Relaxed structures: Pm-3m KTaO3(100) on P4mm PbTiO3(100)

2 cells of KTaO3(100) on 2 of PbTiO3(100), with [01-1] along [011]; the film is strained by +3.8% and −2.2% in the plane and −0.1% along its normal. The learned potential PET-MAD placed the film on the substrate, for up to three pairs of terminations. DFT then relaxed up to 6 Å on each side of the interface, with the rest of the substrate held and the rest of the film rigid, and the same atoms of each slab alone.

The interface (10 K, 60 O, 10 Pb, 10 Ta and 10 Ti atoms), relaxed in r2SCAN+rVV10:
100
Lattice="3.8953 4.1329 0 -3.8953 4.1329 0 0 0 53.76" pbc="T T F"
O -1.95 2.581 7.075
O 1.945 2.581 7.075
Pb 0.01 3.959 7.087
Pb 0.01 8.092 7.087
Ti -1.944 2.214 8.923
Ti 1.952 2.214 8.923
O -1.954 4.572 8.936
O 1.941 4.572 8.936
O -0.002 2.579 8.955
O -0.002 6.712 8.955
O -1.951 2.558 10.927
O 1.944 2.558 10.927
Pb 0.008 4.118 10.951
Pb 0.008 8.251 10.951
Ti -1.948 2.231 12.861
Ti 1.948 2.231 12.861
O 0 2.542 12.861
O -1.948 4.576 12.861
O 1.948 4.576 12.861
O 0 6.676 12.861
Pb 0 0.016 14.809
O -1.948 2.542 14.809
O 1.948 2.542 14.809
Pb 0 4.149 14.809
Ti -1.948 2.231 16.756
Ti 1.948 2.231 16.756
O 0 2.542 16.756
O -1.948 4.576 16.756
O 1.948 4.576 16.756
O 0 6.676 16.756
Pb 0 0.016 18.704
O -1.948 2.542 18.704
O 1.948 2.542 18.704
Pb 0 4.149 18.704
Ti -1.956 2.239 20.599
O 0.004 2.556 20.638
O -1.943 4.584 20.633
Ti 1.95 2.214 20.66
O 1.944 4.597 20.659
O -0.001 6.668 20.651
O -1.916 2.537 22.555
O 1.937 2.539 22.648
Pb 0.065 4.181 22.627
Pb 3.789 4.175 22.77
Ti -1.962 2.3 24.342
O 1.969 4.662 24.515
Ti 1.897 2.183 24.601
O -0.011 2.542 24.61
O -1.951 4.548 24.58
O 0.041 6.615 24.566
K 0.073 4.508 26.416
O 2.017 2.44 26.584
Ta 2.069 2.584 28.406
O 0.077 2.376 28.507
O -1.828 4.364 28.516
O 2.049 4.489 28.526
O 0.147 6.454 28.472
Ta -1.831 2.516 28.728
K 0.122 0.412 30.534
O 2.066 2.443 30.583
O -1.846 2.453 30.578
K 0.108 4.539 30.554
Ta -1.834 2.457 32.565
O 0.114 2.457 32.565
Ta 2.061 2.457 32.565
O -1.834 4.523 32.565
O 2.061 4.523 32.565
O 0.114 6.59 32.565
K 0.114 0.39 34.555
O -1.834 2.457 34.555
O 2.061 2.457 34.555
K 0.114 4.523 34.555
Ta -1.834 2.457 36.544
O 0.114 2.457 36.544
Ta 2.061 2.457 36.544
O -1.834 4.523 36.544
O 2.061 4.523 36.544
O 0.114 6.59 36.544
K 0.114 0.39 38.534
O -1.834 2.457 38.534
O 2.061 2.457 38.534
K 0.114 4.523 38.534
Ta -1.834 2.457 40.523
O 0.114 2.457 40.523
Ta 2.061 2.457 40.523
O -1.834 4.523 40.523
O 2.061 4.523 40.523
O 0.114 6.59 40.523
K 0.107 0.399 42.536
O -1.832 2.445 42.482
O 2.059 2.45 42.52
K 0.124 4.536 42.564
Ta 2.065 2.494 44.366
O 0.153 2.325 44.643
O 2.074 4.35 44.645
O -1.857 4.514 44.627
O 0.073 6.518 44.634
Ta -1.829 2.575 44.77
O -1.843 2.45 46.548
K 0.059 0.412 46.69

The strained slab of Pm-3m KTaO3(100) alone (10 K, 30 O and 10 Ta atoms), relaxed in r2SCAN+rVV10:
50
Lattice="3.8953 4.1329 0 -3.8953 4.1329 0 0 0 33.6" pbc="T T F"
K 0.065 4.544 6.694
O 2.064 2.446 6.802
Ta 2.076 2.575 8.581
O 0.08 2.379 8.697
O -1.81 4.351 8.704
O 2.048 4.516 8.714
O 0.165 6.451 8.688
Ta -1.822 2.496 8.982
K 0.133 0.408 10.785
O 2.074 2.446 10.849
O -1.828 2.458 10.823
K 0.117 4.536 10.81
Ta -1.824 2.458 12.82
O 0.124 2.458 12.82
Ta 2.072 2.458 12.82
O -1.824 4.524 12.82
O 2.072 4.524 12.82
O 0.124 6.591 12.82
K 0.124 0.392 14.809
O -1.824 2.458 14.809
O 2.072 2.458 14.809
K 0.124 4.524 14.809
Ta -1.824 2.458 16.799
O 0.124 2.458 16.799
Ta 2.072 2.458 16.799
O -1.824 4.524 16.799
O 2.072 4.524 16.799
O 0.124 6.591 16.799
K 0.124 0.392 18.788
O -1.824 2.458 18.788
O 2.072 2.458 18.788
K 0.124 4.524 18.788
Ta -1.824 2.458 20.778
O 0.124 2.458 20.778
Ta 2.072 2.458 20.778
O -1.824 4.524 20.778
O 2.072 4.524 20.778
O 0.124 6.591 20.778
O -1.822 2.446 22.736
K 0.117 0.4 22.791
O 2.069 2.451 22.775
K 0.134 4.537 22.818
Ta 2.075 2.495 24.621
O 0.163 2.326 24.898
O 2.084 4.351 24.899
O -1.847 4.516 24.881
O 0.083 6.519 24.888
Ta -1.819 2.576 25.025
O -1.832 2.451 26.803
K 0.069 0.414 26.945

The interface (10 K, 60 O, 10 Pb, 10 Ta and 10 Ti atoms), relaxed in r2SCAN+rVV10:
100
Lattice="3.8953 4.1329 0 -3.8953 4.1329 0 0 0 53.76" pbc="T T F"
O 0.003 2.51 6.784
O 0.003 6.643 6.784
O -1.947 4.601 6.894
O 1.948 4.601 6.894
Ti -1.95 2.236 6.973
Ti 1.945 2.236 6.973
Pb 0 0.076 8.637
Pb 0 4.209 8.637
O -1.948 2.512 8.783
O 1.948 2.512 8.783
O 0.001 2.549 10.745
O -1.949 4.594 10.748
O 1.946 4.594 10.748
O 0.001 6.682 10.745
Ti -1.954 2.227 10.768
Ti 1.941 2.227 10.768
Pb 0 0.016 12.681
O -1.948 2.542 12.681
O 1.948 2.542 12.681
Pb 0 4.149 12.681
Ti -1.948 2.231 14.629
Ti 1.948 2.231 14.629
O 0 2.542 14.629
O -1.948 4.576 14.629
O 1.948 4.576 14.629
O 0 6.676 14.629
Pb 0 0.016 16.577
O -1.948 2.542 16.577
O 1.948 2.542 16.577
Pb 0 4.149 16.577
Ti -1.948 2.231 18.524
Ti 1.948 2.231 18.524
O 0 2.542 18.524
O -1.948 4.576 18.524
O 1.948 4.576 18.524
O 0 6.676 18.524
Pb -0.004 4.129 20.438
Pb 3.881 4.135 20.428
O -1.946 2.546 20.467
O 1.953 2.557 20.459
Ti -1.996 2.199 22.433
O 1.758 4.563 22.426
O 0.013 6.813 22.385
Ti 1.976 2.24 22.485
O -0.008 2.438 22.472
O -1.734 4.575 22.488
Pb -0.097 3.986 24.187
O -2.013 2.551 24.336
O 2.028 2.601 24.3
Pb 0.024 8.107 24.447
K 1.831 5.612 26.74
O -0.032 7.591 26.89
Ta -0.041 7.758 28.687
O -0.063 1.416 28.795
O -1.954 3.366 28.787
O 1.865 3.424 28.782
O -0.035 5.401 28.805
Ta -0.042 3.55 29.042
K -1.982 5.585 30.845
O -0.042 3.493 30.888
K 1.898 5.581 30.869
O -0.041 7.62 30.902
O -0.042 1.433 32.878
O -1.99 3.499 32.878
Ta -0.042 3.499 32.878
O 1.905 3.499 32.878
O -0.042 5.566 32.878
Ta -0.042 7.632 32.878
O -0.042 3.499 34.868
K -1.99 5.566 34.868
K 1.905 5.566 34.868
O -0.042 7.632 34.868
O -0.042 1.433 36.857
O -1.99 3.499 36.857
Ta -0.042 3.499 36.857
O 1.905 3.499 36.857
O -0.042 5.566 36.857
Ta -0.042 7.632 36.857
O -0.042 3.499 38.847
K -1.99 5.566 38.847
K 1.905 5.566 38.847
O -0.042 7.632 38.847
O -0.042 1.433 40.836
O -1.99 3.499 40.836
Ta -0.042 3.499 40.836
O 1.905 3.499 40.836
O -0.042 5.566 40.836
Ta -0.042 7.632 40.836
O -0.04 3.487 42.795
K -1.997 5.574 42.849
O -0.045 7.625 42.833
K 1.916 5.578 42.877
Ta -0.039 7.669 44.679
O -2.031 3.427 44.947
O -0.065 5.557 44.94
O -0.03 1.259 44.957
O 1.944 3.367 44.956
Ta -0.037 3.617 45.083
O -0.051 3.493 46.861
K -2.045 5.588 47.003
